Relaxed structures from a DFT study of cleavage through a sheet of interstitial H in the (110) plane of InP (F-43m); 8.11 H per nm² or 2 per primitive cell of the plane, neutral cell, cut between atomic planes 2.09 Å apart, with In and P outermost on both sides

They can include metastable forms, forms that only their symmetry keeps from distorting, and reference structures, such as a clean host or a free molecule. Many lattices were held, and may come from another functional. Learned potentials proposed many of the starting structures, and made any amorphous part.

A slab (7 In and 7 P atoms), relaxed in r2SCAN with the first 2 atoms held:
14
Lattice="4.1764 0 0 0 5.9063 0 0 0 25" pbc="T T F"
In 0 0 12.515
P 2.088 1.477 12.515
P 0 4.609 6.034
In 2.088 3.374 6.688
In 0 0 8.252
P 2.088 1.478 8.355
P 0 4.459 10.402
In 2.088 2.971 10.452
In 2.088 2.971 14.577
P 0 4.459 14.627
P 2.088 1.478 16.674
In 0 0 16.778
In 2.088 3.374 18.341
P 0 4.609 18.995

A slab (2 H, 7 In and 7 P atoms), relaxed in r2SCAN with the first 2 atoms held:
16
Lattice="4.1764 0 0 0 5.9063 0 0 0 25" pbc="T T F"
In 0 0 15.668
P 2.088 1.477 15.668
H 3.902 0.93 2.846
H 4.073 0.912 3.567
P 4.165 4.607 9.182
In 2.077 3.372 9.838
In 4.163 5.905 11.4
P 2.076 1.477 11.509
In 2.082 2.972 13.606
P 4.171 4.46 13.555
In 2.093 2.973 17.73
P 0.005 4.461 17.782
P 2.1 1.479 19.828
In 0.013 0.001 19.937
In 2.103 3.373 21.5
P 0.014 4.609 22.154

A slab (2 H, 7 In and 7 P atoms), relaxed in r2SCAN with the first 2 atoms held:
16
Lattice="4.1764 0 0 0 5.9063 0 0 0 25" pbc="T T F"
In 0 0 12.515
P 2.088 1.477 12.515
P 4.169 4.608 6.027
In 2.081 3.375 6.69
In 4.168 0.003 8.243
P 2.08 1.48 8.36
P 4.172 4.465 10.397
In 2.084 2.98 10.455
In 2.092 2.935 14.63
P 0.004 4.417 14.576
In 0.006 0.039 16.621
P 2.094 1.466 16.75
H 0.003 3.363 17.341
P 0.005 4.17 18.508
In 2.094 2.778 19.006
H 2.095 1.809 20.429

A slab (2 H, 7 In and 7 P atoms), relaxed in r2SCAN with the first 2 atoms held:
16
Lattice="4.1764 0 0 0 5.9063 0 0 0 25" pbc="T T F"
In 0 0 12.515
P 2.088 1.477 12.515
P 4.151 4.602 6.033
In 2.062 3.371 6.697
In 4.155 0.001 8.248
P 2.068 1.476 8.36
P 4.165 4.46 10.399
In 2.077 2.975 10.456
In 2.104 2.936 14.633
P 0.013 4.412 14.578
In 4.171 0.075 16.571
P 2.076 1.535 16.778
P 4.078 4.37 18.639
H 1.289 4.277 18.939
In 2.558 2.041 19.426
H 3.808 5.253 19.719

A slab (2 H, 7 In and 7 P atoms), relaxed in r2SCAN with the first 2 atoms held:
16
Lattice="4.1764 0 0 0 5.9063 0 0 0 25" pbc="T T F"
In 4.175 0 12.515
P 2.086 1.477 12.515
P 4.175 4.61 6.032
In 2.086 3.376 6.69
In 4.175 0.005 8.249
P 2.086 1.481 8.357
P 4.175 4.461 10.4
In 2.086 2.976 10.455
In 2.086 2.947 14.611
P 4.175 4.423 14.593
In 4.175 0.014 16.657
P 2.086 1.482 16.707
P 4.175 4.32 18.654
In 2.086 2.844 18.882
H 4.175 5.145 19.802
H 2.086 1.874 20.312

A periodic cell of the crystal with a sheet of the guest (2 H, 7 In and 7 P atoms), relaxed in r2SCAN with its height free:
16
Lattice="4.1764 0 0 0 5.9063 0 -2.0882 -2.9532 14.7632" pbc="T T T"
H 1.924 0.103 0.924
In 2.182 2.794 1.07
P 0.09 4.27 1.07
H 2.475 5.58 1.186
In 0.111 -0.122 3.22
P 2.193 1.387 3.238
In 2.181 2.856 5.32
P 0.092 4.33 5.32
In 0.088 -0.092 7.403
P 2.176 1.382 7.41
P 0.084 -1.572 9.489
In 2.172 2.861 9.495
In 0.081 -0.096 11.576
P 2.169 1.376 11.579
P 0.074 -1.567 13.661
In 2.158 2.824 13.683

A periodic cell of the crystal with a sheet of the guest (2 H, 7 In and 7 P atoms), relaxed in r2SCAN with its height free:
16
Lattice="4.1764 0 0 0 5.9063 0 -2.0882 -2.9532 14.7617" pbc="T T T"
H 2.334 5.473 0.952
In 2.159 2.728 1.132
P 0.068 4.199 1.134
H 2.017 0.096 1.369
In 0.05 -0.204 3.275
P 2.142 1.312 3.303
In 2.146 2.788 5.39
P 0.058 4.261 5.384
In 0.062 -0.162 7.47
P 2.15 1.313 7.478
P 0.068 -1.639 9.557
In 2.156 2.793 9.567
In 0.072 -0.165 11.649
P 2.161 1.31 11.652
P 0.08 -1.638 13.73
In 2.172 2.762 13.756
